Computed properties of HfCrAl4 (Pmma)

The starting structure is a guess, made by putting other elements into a known structure and scaling its cell.

Structure relaxed by r2SCAN in our DFT code. Also run on that structure: the hybrid HSE06 (our DFT code). Relaxed separately: PBEsol (our DFT code) and the machine-learned potential MACE-MPA-0.

Computing times, on virtual CPUs of a shared AMD EPYC server
Method | k-points | One run
r2SCAN (our DFT code) | 4×8×5 | 2.3 min on 1 CPU
r2SCAN (VASP) | 4×8×5 | not given
PBEsol (our DFT code) | 4×8×5 | 92 s on 1 CPU
r2SCAN (our DFT code, second run) | 4×8×5 | 86 s on 1 CPU
HSE06 (our DFT code) | 4×8×5 | 90 s on 8 CPUs
HSE12 (our DFT code) | 4×8×5 | 73 s on 8 CPUs
MACE-MPA-0 | n/a | under 1 s on 1 CPU
PBEsol+DMFT (w2dynamics) | 10×6×4 | not given
One run is the wall time to compute the 12-atom cell from scratch, at fixed geometry with those k-points, plus any analysis of its bands, orbitals and charges, which differs between methods. DMFT's k-points and times are for primitive cells, which can have fewer atoms, and one run covers its bands and all the iterations of its loop.

r2SCAN tends to overstate a metal's moments. HSE06 tends to make a metal's bands too wide and its moments too large, so a GGA is often nearer to measurement. The density of states is a broadened average over interpolated bands, and can be 20% or more from the value at the Fermi level itself. The spins were started parallel, and another order may lie lower.

Orthorhombic, Pmma (No. 51), with a = 7.607 Å, b = 3.964 Å, c = 6.579 Å
Al 2a (0, 0, 0), 2f (1/4, 1/2, 0.044), 4j (0.060, 1/2, 0.684)
Cr 2e (3/4, 0, 0.215)
Hf 2e (1/4, 0, 0.374)

Property | r2SCAN | HSE06 | PBEsol | MACE-MPA-0
Formation energy (eV/atom) | −0.115 | n/a | −0.103 | −0.124
Spin moment per atom (μB) | 0.27 | 0.32 | 0.17 | n/a
Volume per atom (Å³) | 16.53 | n/a | 16.25 | 16.40
Bulk modulus (GPa) | n/a | n/a | 111 | 103
Density of states within 0.4 eV of E_F (states/eV per atom) | 0.43 | 0.34 | 0.57 | n/a
Shear modulus (GPa) | n/a | n/a | 58 | 51
Debye temperature from elasticity (K) | n/a | n/a | 415 | 390
Highest phonon at Γ (cm⁻¹) | n/a | n/a | 474 | 424

It has no band gap in r2SCAN, and the states at the Fermi level are mainly Cr d and Hf d. It has none in HSE06 or HSE12 either. Dynamical mean-field theory (PBEsol+DMFT in w2dynamics; U = 4.5 eV and J = 0.7 eV on Cr d) describes the paramagnet at 600 K. Such results depend on U and J. The paramagnet is a metal whose quasiparticles are damped, so its mass enhancement is rough. It has a mass enhancement of 2.2 and unscreened d moments of up to 1.1 μB.

At 0 K, PBEsol finds no imaginary vibration at the zone centre.